Relaxed crystal structures

Li2CdGeSe4 (I-4), relaxed in r2SCAN+rVV10:
{"group": "I-4", "cell": {"a": 5.91, "c": 11.226}, "sites": [["Li", "2a", 0, 0, 0], ["Li", "2c", 0, 0.5, 0.25], ["Cd", "2b", 0, 0, 0.5], ["Ge", "2d", 0, 0.5, 0.75], ["Se", "8g", 0.2232, 0.256, 0.8682]]}

Na4MgGe2Se6 (C2), relaxed in r2SCAN+rVV10:
{"group": "C2", "cell": {"a": 6.872, "b": 11.903, "c": 7.824, "beta": 106.88}, "sites": [["Mg", "2a", 0, 0.3333, 0], ["Na", "2a", 0, 0.664, 0], ["Na", "2b", 0, 0.5061, 0.5], ["Na", "2b", 0, 0.1697, 0.5], ["Na", "2b", 0, 0.8203, 0.5], ["Ge", "4c", 0.0527, -0.0027, 0.1585], ["Se", "4c", 0.2253, 0.1698, 0.2389], ["Se", "4c", 0.7516, 0.9839, 0.2439], ["Se", "4c", 0.2667, 0.8394, 0.2389]]}

NaMgGeSe3 (P-31m), relaxed in r2SCAN+rVV10:
{"group": "P-31m", "cell": {"a": 6.657, "c": 7.453}, "sites": [["Mg", "2c", "1/3", "2/3", 0], ["Na", "2d", "1/3", "2/3", 0.5], ["Ge", "2e", 0, 0, 0.1595], ["Se", "6k", 0.3453, 0, 0.2303]]}

Al2GeSe4 (P1), relaxed in r2SCAN+rVV10:
{"group": "P1", "cell": {"a": 6.262, "b": 6.217, "c": 6.267, "alpha": 105.4, "beta": 103.94, "gamma": 120.67}, "sites": [["Al", "1a", 0, 0.5, 0.5], ["Al", "1a", 0.5013, -0.0143, 0.474], ["Ge", "1a", 0.9143, 0.0313, 0.0341], ["Se", "1a", 0.5841, 0.4082, 0.4938], ["Se", "1a", 0.9187, 0.0644, 0.4628], ["Se", "1a", 0.0645, 0.5528, 0.1463], ["Se", "1a", 0.4343, 0.9347, 0.8282]]}

Al2GeSiSe6 (P1), relaxed in r2SCAN+rVV10:
{"group": "P1", "cell": {"a": 6.627, "b": 6.517, "c": 6.498, "alpha": 98.48, "beta": 97.84, "gamma": 101.57}, "sites": [["Ge", "1a", 0.18, 0.18, 0.18], ["Al", "1a", 0.8012, 0.532, 0.371], ["Al", "1a", 0.4122, 0.7934, 0.5061], ["Si", "1a", 0.5319, 0.388, 0.7823], ["Se", "1a", 0.4114, 0.6839, 0.8354], ["Se", "1a", 0.8478, 0.4059, 0.6947], ["Se", "1a", 0.7236, 0.8627, 0.3768], ["Se", "1a", 0.5599, 0.2503, 0.0968], ["Se", "1a", 0.1309, 0.5588, 0.2412], ["Se", "1a", 0.2679, 0.1166, 0.5659]]}

MgAl2Ge2Se6 (I-42m), relaxed in r2SCAN+rVV10:
{"group": "I-42m", "cell": {"a": 11.199, "c": 9.88}, "sites": [["Mg", "4d", 0, 0.5, 0.25], ["Al", "8g", 0.2368, 0, 0.5], ["Ge", "8i", 0.2752, 0.2752, 0.2877], ["Se", "8i", 0.1135, 0.1135, 0.3434], ["Se", "16j", 0.3618, 0.1346, 0.1099]]}

Li6Mg6Ge4Se13 (I-43m), relaxed in r2SCAN+rVV10:
{"group": "I-43m", "cell": {"a": 11.254}, "sites": [["Mg", "12d", 0.25, 0.5, 0], ["Li", "12e", 0.2169, 0, 0], ["Ge", "8c", 0.2676, 0.2676, 0.2676], ["Se", "24g", 0.1219, 0.1219, 0.3557], ["Se", "2a", 0, 0, 0]]}
